Relaxed surfaces of SeS3Zn4 (I-42m)

Miller indices refer to the conventional cell with roughly a = 5.5 Å, c = 11.0 Å. A slab's termination, or an adsorbate's site, needn't be the most stable one. Unless it was free, the lattice is the bulk crystal's, which may come from another functional.

A (110) slab (9 S, 3 Se and 12 Zn atoms), relaxed in r2SCAN with the first 8 atoms held:
24
Lattice="6.6826 0 0 -2.2252 6.3013 0 0 0 23.6516" pbc="T T F"
S 0 0 10.829
Zn -0.064 2.331 10.829
Se 2.229 3.151 10.829
Zn 2.238 5.586 10.829
Zn -1.083 5.493 12.695
S 3.341 0 12.759
Zn 3.371 2.343 12.822
S -1.113 3.151 12.759
Se -2.15 6.248 6.767
S 2.267 3.124 6.862
Zn 0.295 2.207 7.44
Zn 2.475 5.289 7.44
Zn 3.346 2.36 8.757
S 3.315 0.02 8.924
S 5.543 3.169 8.924
Zn -1.135 5.53 8.864
Se 6.661 0.015 14.673
Zn -0.017 2.45 14.747
S 2.215 3.161 14.697
Zn 2.141 5.501 14.747
Zn 3.639 2.153 16.174
Zn -0.784 5.282 16.24
S -1.06 3.099 16.713
S 1.182 6.269 16.713

A (102) slab (18 S, 6 Se and 24 Zn atoms), relaxed in r2SCAN:
48
Lattice="5.4578 0 0 0 15.4339 0 0 0 23.6991" pbc="T T F"
Se 2.753 1.923 6.786
S 2.737 5.77 6.92
S 2.741 9.688 6.913
S 2.712 13.476 6.935
Zn 1.753 7.731 7.429
Zn 1.613 3.891 7.465
Zn 1.651 11.568 7.514
Zn 1.648 15.385 7.5
Zn 4.058 13.505 8.815
Zn 4.023 1.914 8.864
Zn 3.985 5.723 8.867
Zn 3.965 9.711 8.871
S 5.375 0.002 8.987
S 5.373 3.837 8.983
Se 5.38 7.723 8.964
S 5.376 11.577 8.998
S 2.659 1.919 10.826
S 2.665 5.783 10.842
Zn 1.231 0.056 10.941
Zn 1.335 3.856 10.87
S 2.664 9.642 10.863
Zn 1.254 11.518 10.949
Se 2.663 13.509 10.859
Zn 1.333 7.706 10.97
Zn 4.062 9.648 12.729
Zn 3.959 1.865 12.758
Se 5.392 3.846 12.84
Zn 3.983 5.837 12.75
S 5.393 7.713 12.836
Zn 4.064 13.499 12.829
S 5.388 0.002 12.873
S 5.394 11.572 12.858
S 2.646 1.919 14.713
S 2.648 5.778 14.701
Se 2.651 9.632 14.735
S 2.644 13.518 14.716
Zn 1.294 0.007 14.835
Zn 1.237 7.643 14.828
Zn 1.256 11.632 14.832
Zn 1.33 3.849 14.884
Zn 4.377 1.97 16.199
Zn 4.38 5.787 16.185
Zn 4.342 13.464 16.234
Zn 4.482 9.624 16.27
S 5.441 3.879 16.764
S 0.012 7.667 16.786
S 0.008 11.585 16.779
Se 0.024 15.432 16.914
